Relaxed crystal structures

Y2SiS (Cmcm), relaxed in r2SCAN:
{"group": "Cmcm", "cell": {"a": 4.075, "b": 21.667, "c": 3.902}, "sites": [["Y", "4c", 0, 0.0666, 0.25], ["Y", "4c", 0, 0.321, 0.25], ["Si", "4c", 0, 0.4602, 0.25], ["S", "4c", 0, 0.1924, 0.25]]}

K3SiS3 (C2/m), relaxed in r2SCAN:
{"group": "C2/m", "cell": {"a": 8.631, "b": 12.306, "c": 8.096, "beta": 116.48}, "sites": [["K", "4e", 0.25, 0.25, 0], ["K", "4h", 0, 0.1698, 0.5], ["K", "4i", 0.2798, 0, 0.3138], ["Si", "4i", 0.3849, 0, 0.8474], ["S", "4i", 0.141, 0, 0.859], ["S", "8j", 0.0949, 0.3576, 0.2938]]}
